Relaxed point defects in Lu4Al2O9 (P21/c)

Each is one defect in a periodic cell, named by the atoms that it adds and removes. Nearby atoms may have rearranged, and its site needn't be the most stable one. Unless it was free, the lattice is the bulk crystal's, which may come from another functional.

One interstitial Co atom (Al16CoLu32O72, net moment 1 μB), relaxed in r2SCAN with the lattice free:
121
Lattice="-3.7607 0.0004 -10.5133 0.3332 -10.2644 21.03 0.3107 10.2785 21.0374" pbc="T T T"
O -2.726 -0.063 -6.833
Lu -2.793 -1.183 -2.98
O -2.734 -2.7 -1.217
O -2.771 0.076 -1.158
O -2.486 2.759 -0.42
Lu -2.669 -1.324 0.601
O -0.926 0.071 1.129
Al -2.838 3.406 1.178
O -2.452 -2.6 2.417
O -2.323 2.509 2.591
Lu -0.888 1.029 3.199
O -2.713 -0.072 3.695
Al -2.814 -1.775 3.932
Lu -2.61 3.908 4.356
O -1.153 2.413 5.049
O -2.284 -2.41 5.462
Lu -0.827 -3.904 6.154
O -2.655 -5.21 6.352
O -2.655 5.052 6.383
Al -0.623 1.779 6.578
O -0.723 0.076 6.816
Lu -2.549 -1.025 7.312
O -1.114 -2.505 7.92
O -0.985 2.604 8.094
Lu -2.531 -6.2 8.323
Lu -2.608 4.099 8.438
O -0.611 -5.045 8.73
O -0.695 5.203 8.912
Al -0.599 -3.403 9.333
O -2.51 -0.067 9.381
Lu -0.768 1.328 9.91
O -2.832 -7.558 10.319
O -2.855 2.75 10.312
Co -3.432 -5.13 10.514
O -0.951 -2.755 10.931
Lu -2.561 -1.238 11.367
Lu -2.58 9.03 11.368
O -0.665 -0.072 11.669
O -0.702 2.704 11.728
Al -2.313 -6.946 11.874
Al -2.32 3.367 11.851
O -2.38 -5.211 12.13
O -2.458 5.069 12.108
Lu -0.703 -3.921 12.801
Lu -0.786 6.335 12.821
O -2.82 -2.577 13.172
O -2.845 7.694 13.185
O -2.689 -7.745 13.381
O -2.701 2.533 13.352
Lu -0.644 1.187 13.491
O -2.402 -0.05 14.189
O -0.727 -5.199 14.603
O -0.675 -2.43 14.561
Al -2.288 -1.734 14.611
O -0.754 5.081 14.637
O -0.7 7.841 14.579
Al -2.313 8.532 14.629
Lu -2.48 -6.453 15.172
Lu -2.497 3.831 15.151
O -0.43 2.397 15.338
O -0.427 -7.874 15.35
O -2.676 -2.387 16.19
O -2.696 7.885 16.21
Lu -0.624 -3.808 16.369
Lu -0.629 6.452 16.398
Al -0.815 -8.527 16.93
O -2.376 -5.061 16.937
Al -0.813 1.751 16.919
O -2.372 5.202 16.911
O -2.428 -7.831 16.98
O -2.426 2.441 16.969
O -0.711 0.067 17.344
Lu -2.462 -1.162 18.033
O -0.414 -2.515 18.16
O -0.425 7.749 18.196
O -0.283 -7.684 18.369
O -0.281 2.588 18.363
Lu -2.4 -6.34 18.74
Lu -2.34 3.948 18.727
O -0.724 -5.05 19.41
O -0.668 5.213 19.44
Al -0.791 -3.315 19.666
Al -0.806 6.915 19.698
O -2.408 -2.669 19.798
O -2.445 0.086 19.87
Lu -0.542 -9.022 20.174
Lu -0.546 1.252 20.181
O -2.163 2.764 20.609
O -0.271 -2.703 21.222
O -0.271 7.532 21.236
Lu -2.347 -1.308 21.637
O -0.606 0.09 22.163
Al -2.538 3.396 22.198
O -2.431 5.08 22.636
O -2.493 -5.216 22.811
Lu -0.518 6.184 23.11
Lu -0.572 -4.06 23.218
O -2.147 -2.564 23.456
O -1.988 2.553 23.626
Lu -0.557 1.048 24.22
O -2.393 -0.049 24.734
Al -2.516 -1.751 24.973
O -0.449 -5.051 25.189
O -0.471 5.23 25.165
Lu -2.271 3.909 25.41
O -0.827 2.413 26.087
O -1.965 -2.395 26.491
Lu -0.522 -3.891 27.168
Al -0.276 1.769 27.605
O -0.4 0.067 27.844
Lu -2.236 -1.03 28.358
O -0.804 -2.535 28.952
O -0.646 2.582 29.122
Al -0.254 -3.378 30.381
O -2.187 -0.072 30.416
Lu -0.445 1.326 30.941
O -0.63 -2.746 31.969
O -0.348 -0.068 32.709
O -0.384 2.687 32.78
Lu -0.331 1.18 34.545
O -0.391 0.068 38.389

One interstitial Cl atom (Al16ClLu32O72, net moment 1 μB), relaxed in r2SCAN with the lattice free:
121
Lattice="-3.7772 0.0045 -10.517 0.3413 -10.3028 21.0391 0.3685 10.2658 21.0205" pbc="T T T"
O -2.817 -0.183 -7.109
Lu -3.035 -1.364 -2.895
O -2.771 -2.778 -1.161
O -2.746 0.028 -1.208
O -2.529 2.736 -0.4
Lu -2.675 -1.346 0.628
O -0.994 0.083 1.154
Al -2.888 3.388 1.185
O -2.445 -2.612 2.43
O -2.347 2.549 2.624
Lu -0.917 1.041 3.209
O -2.731 -0.081 3.706
Al -2.838 -1.788 3.939
Lu -2.61 3.875 4.446
O -1.123 2.38 5.077
O -2.339 -2.426 5.487
Lu -0.901 -3.965 6.087
O -2.684 -5.294 6.389
O -2.659 5.067 6.399
Al -0.53 1.766 6.598
O -0.752 0.065 6.871
Lu -2.593 -1.045 7.332
O -1.124 -2.576 7.953
O -0.938 2.609 8.092
Lu -2.612 4.083 8.443
Lu -2.618 -6.206 8.49
O -0.712 5.22 8.916
O -0.744 -5.113 8.986
Al -0.618 -3.445 9.407
O -2.498 -0.108 9.393
Lu -0.76 1.305 9.897
O -2.821 2.703 10.287
O -2.91 -7.522 10.355
O -0.978 -2.765 10.972
Lu -2.569 -1.252 11.406
Lu -2.548 9.051 11.471
O -0.648 -0.086 11.661
O -0.707 2.66 11.743
Al -2.318 3.331 11.834
Al -2.34 -6.932 11.881
O -2.43 5.035 12.045
O -2.443 -5.235 12.159
Lu -0.764 -3.953 12.829
Lu -0.744 6.291 12.802
O -2.847 -2.622 13.205
O -2.775 7.566 13.166
O -2.696 2.507 13.335
O -2.724 -7.786 13.369
Lu -0.655 1.162 13.502
O -2.4 -0.095 14.153
O -0.741 -5.158 14.64
O -0.68 -2.437 14.555
Al -2.297 -1.767 14.63
O -0.715 5.042 14.636
O -0.667 7.794 14.59
Al -2.296 8.464 14.588
Lu -2.487 -6.454 15.147
O -0.483 -7.738 15.217
Lu -2.505 3.744 15.183
O -0.472 2.363 15.371
O -2.636 -2.434 16.218
O -2.753 7.819 16.157
Lu -0.638 -3.836 16.402
Lu -0.638 6.424 16.416
Al -0.608 -8.303 16.864
O -2.399 5.185 16.944
O -2.35 -7.833 16.967
O -2.398 -5.089 16.951
Al -0.886 1.728 16.956
O -2.503 2.407 17.014
O -0.682 0.052 17.397
Lu -2.394 -1.219 18.077
O -0.382 -2.565 18.229
O -0.427 7.832 18.193
O -0.304 2.593 18.368
O -0.396 -7.703 18.503
Lu -2.376 3.907 18.748
Lu -2.4 -6.336 18.779
O -0.635 5.235 19.42
O -0.676 -5.098 19.475
Al -0.775 -3.396 19.731
Al -0.739 6.941 19.687
O -2.39 -2.733 19.852
O -2.403 0.039 19.9
Lu -0.523 1.215 20.176
Lu -0.564 -9.047 20.309
O -2.104 2.742 20.616
O -0.233 7.567 21.236
O -0.228 -2.769 21.259
Lu -2.322 -1.347 21.669
O -0.578 0.059 22.16
Al -2.527 3.352 22.189
O -2.421 -5.228 22.613
O -2.409 5.006 22.736
Lu -0.512 -4.128 23.127
Lu -0.469 6.146 23.063
O -2.126 -2.643 23.463
O -1.986 2.471 23.59
Lu -0.535 1.016 24.221
O -2.378 -0.106 24.675
Al -2.493 -1.81 24.969
O -0.427 5.229 25.137
O -0.484 -5.081 25.182
Lu -2.222 3.926 25.295
O -0.709 2.457 25.993
O -1.906 -2.381 26.504
Lu -0.508 -3.915 27.164
Al -0.449 1.752 27.623
O -2.32 1.357 27.709
O -0.192 0.018 27.863
Lu -2.073 -0.996 28.36
O -0.754 -2.544 28.972
O -0.587 2.615 29.201
Al -0.237 -3.404 30.412
O -2.171 -0.089 30.433
Lu -0.393 1.269 30.922
O -0.618 -2.764 31.997
O -0.294 -0.094 32.688
O -0.362 2.657 32.745
Lu -0.299 1.146 34.499
Cl -0.649 -0.208 37.56

One interstitial Zn atom (Al16Lu32O72Zn), relaxed in r2SCAN with the lattice free:
121
Lattice="-3.7531 0.0111 -10.5316 0.2877 -10.2844 21.093 0.3021 10.2297 21.0663" pbc="T T T"
O -2.72 -0.047 -6.898
O -1.228 0.179 -3.068
Lu -2.865 -1.196 -2.887
O -2.721 -2.708 -1.17
O -2.918 0.027 -1.033
O -2.51 2.724 -0.429
Lu -2.708 -1.308 0.67
O -0.955 0.063 1.129
Al -2.857 3.375 1.159
O -2.46 -2.628 2.457
O -2.33 2.536 2.606
Lu -0.896 1.031 3.17
O -2.719 -0.085 3.682
Al -2.839 -1.787 3.952
Lu -2.574 3.891 4.414
O -1.123 2.386 5.052
O -2.308 -2.402 5.49
Lu -0.847 -3.888 6.136
O -2.644 -5.222 6.395
O -2.644 5.046 6.394
Al -0.601 1.75 6.596
O -0.757 0.049 6.848
Lu -2.572 -1.051 7.356
O -1.131 -2.565 7.964
O -1 2.577 8.099
Lu -2.606 4.084 8.442
Lu -2.63 -6.171 8.499
O -0.702 5.176 8.94
O -0.684 -5.084 8.966
Al -0.579 -3.41 9.398
O -2.529 -0.105 9.405
Lu -0.819 1.32 9.943
O -2.921 -7.563 10.318
O -2.865 2.725 10.331
O -0.973 -2.773 10.981
Lu -2.577 -1.279 11.375
Lu -2.59 9.007 11.406
Al -2.38 -6.918 11.836
O -0.738 -0.088 11.754
O -0.72 2.681 11.773
Al -2.323 3.37 11.853
O -2.464 -5.215 12.113
O -2.437 5.065 12.116
Lu -0.763 -3.973 12.837
Lu -0.738 6.306 12.804
O -2.862 -2.586 13.219
O -2.849 7.645 13.22
O -2.723 -7.751 13.359
O -2.716 2.561 13.37
Lu -0.652 1.172 13.536
O -2.427 -0.051 14.252
O -0.706 -2.459 14.601
O -0.718 5.064 14.642
O -0.687 7.838 14.581
Al -2.31 8.507 14.644
O -0.742 -5.232 14.659
Al -2.315 -1.748 14.657
Lu -2.518 -6.496 15.224
Lu -2.445 3.839 15.184
O -0.49 -7.917 15.375
O -0.453 2.384 15.392
O -2.689 -2.399 16.244
O -2.684 7.887 16.241
Lu -0.651 -3.841 16.434
Lu -0.619 6.464 16.426
O -2.443 -7.881 17.019
O -2.409 -5.089 16.972
Al -0.872 1.734 16.967
O -2.488 2.445 16.98
O -2.387 5.204 16.96
Al -0.805 -8.589 17.088
O -0.724 0.059 17.434
Lu -2.451 -1.232 18.129
O -0.422 -2.568 18.247
O -0.425 7.709 18.228
O -0.388 -7.561 18.448
O -0.34 2.591 18.398
Lu -2.38 -6.349 18.803
Lu -2.39 3.935 18.792
O -0.705 -5.077 19.526
O -0.682 5.178 19.486
Al -0.795 6.88 19.74
Al -0.816 -3.383 19.758
O -2.435 -2.727 19.879
O -2.433 0.029 19.966
Lu -0.655 -9.095 20.14
Lu -0.571 1.218 20.176
O -2.16 2.729 20.648
O -0.296 -2.767 21.298
O -0.255 7.478 21.284
Lu -2.377 -1.354 21.694
O -0.598 0.058 22.169
Al -2.582 3.356 22.224
O -2.454 -5.225 22.688
O -2.457 5.026 22.703
Lu -0.528 6.143 23.139
Lu -0.535 -4.124 23.164
O -2.164 -2.643 23.502
O -2.069 2.497 23.668
Lu -0.494 1.044 24.096
O -2.364 -0.113 24.629
Al -2.521 -1.827 25.007
O -0.489 -5.087 25.22
O -0.484 5.151 25.217
Lu -2.303 3.879 25.465
O -0.901 2.225 26.104
Zn -2.385 0.761 26.392
O -1.996 -2.43 26.545
Lu -0.553 -3.906 27.225
Al -0.333 1.719 27.718
O -0.305 0.044 28.143
Lu -2.294 -1.021 28.517
O -0.834 -2.579 29.02
O -0.688 2.6 29.197
Al -0.302 -3.423 30.457
O -2.216 -0.127 30.544
Lu -0.491 1.245 30.946
O -0.67 -2.775 32.048
O -0.387 -0.108 32.766
O -0.45 2.661 32.77
Lu -0.454 1.194 34.5

One interstitial P atom (Al16Lu32O72P, net moment 1 μB), relaxed in r2SCAN with the lattice free:
121
Lattice="-3.7867 0.0032 -10.4883 0.3649 -10.3055 20.9719 0.327 10.3194 20.9796" pbc="T T T"
O -2.75 -0.092 -6.795
Lu -2.797 -1.175 -2.968
O -2.744 -2.693 -1.187
O -2.792 0.084 -1.149
O -2.449 2.807 -0.438
Lu -2.668 -1.31 0.62
O -0.935 0.033 1.115
Al -2.851 3.4 1.169
O -2.856 5.014 1.861
O -2.454 -2.623 2.402
O -2.327 2.476 2.559
Lu -0.896 1.006 3.196
O -2.736 -0.095 3.671
Al -2.833 -1.798 3.911
Lu -2.626 3.927 4.304
O -1.196 2.408 5.018
O -2.29 -2.421 5.441
Lu -0.812 -3.907 6.127
O -2.638 -5.212 6.376
O -2.663 5.075 6.352
Al -0.614 1.793 6.528
O -0.705 0.092 6.803
Lu -2.531 -1.015 7.285
O -1.103 -2.51 7.901
O -0.964 2.628 8.052
Lu -2.432 -6.257 8.278
Lu -2.612 4.125 8.408
O -0.576 -5.061 8.728
O -0.7 5.228 8.887
Al -0.575 -3.407 9.31
O -2.501 -0.042 9.352
Lu -0.769 1.311 9.861
O -2.859 2.782 10.276
O -2.71 -7.837 10.364
O -1.013 -2.806 10.898
Lu -2.583 9.046 11.322
Lu -2.562 -1.209 11.374
O -0.647 -0.078 11.624
O -0.689 2.697 11.664
Al -2.306 3.37 11.819
Al -2.266 -7.042 11.867
O -2.454 5.069 12.097
O -2.344 -5.353 12.324
Lu -0.694 -3.974 12.758
Lu -0.778 6.347 12.791
O -2.831 -2.621 13.119
O -2.848 7.707 13.146
O -2.659 2.521 13.322
O -2.662 -7.859 13.367
Lu -0.629 1.183 13.446
O -2.396 -0.092 14.084
O -0.67 -2.46 14.51
Al -2.287 -1.768 14.55
O -0.69 7.866 14.538
O -0.647 -5.217 14.604
O -0.756 5.102 14.615
Al -2.31 8.542 14.585
Lu -2.457 -6.421 15.047
Lu -2.491 3.851 15.103
O -0.354 -7.923 15.311
O -0.416 2.41 15.278
O -2.674 -2.385 16.144
O -2.694 7.921 16.173
Lu -0.596 -3.824 16.327
Lu -0.615 6.462 16.361
Al -0.79 -8.509 16.899
O -2.417 -7.841 16.873
O -2.365 -5.073 16.871
Al -0.778 1.772 16.866
O -2.399 2.447 16.928
O -2.377 5.223 16.865
O -0.675 0.083 17.28
Lu -2.444 -1.11 17.949
O -0.386 -2.494 18.093
O -0.453 7.813 18.13
O -0.283 -7.625 18.336
O -0.251 2.611 18.309
Lu -2.453 -6.385 18.646
Lu -2.308 3.97 18.678
O -0.647 5.26 19.345
O -0.88 -4.946 19.39
Al -0.835 -3.173 19.611
Al -0.799 6.958 19.633
O -2.465 -2.607 19.686
O -2.413 0.106 19.809
Lu -0.499 -9.095 20.08
Lu -0.524 1.272 20.135
O -2.143 2.788 20.55
P 0.112 -5.247 20.815
O -0.347 -2.49 21.124
O -0.233 7.536 21.17
Lu -2.321 -1.285 21.585
O -0.58 0.144 22.115
Al -2.494 3.416 22.146
O -2.419 5.113 22.542
Lu -0.497 6.2 23.038
Lu -0.536 -4.117 23.128
O -2.123 -2.607 23.374
O -1.872 2.62 23.565
Lu -0.526 1.06 24.158
O -2.367 -0.069 24.639
Al -2.492 -1.776 24.88
O -0.429 -5.076 25.114
O -0.446 5.254 25.104
Lu -2.23 3.919 25.351
O -0.781 2.432 26.032
O -1.94 -2.409 26.4
Lu -0.501 -3.903 27.084
Al -0.221 1.769 27.532
O -0.37 0.067 27.749
Lu -2.218 -1.037 28.265
O -0.861 -2.582 28.863
O -0.597 2.576 29.05
Al -0.255 -3.383 30.286
O -2.154 -0.123 30.311
Lu -0.423 1.317 30.895
O -0.597 -2.777 31.89
O -0.329 -0.08 32.63
O -0.295 2.681 32.759
Lu -0.32 1.145 34.483
O -0.342 0.143 38.382
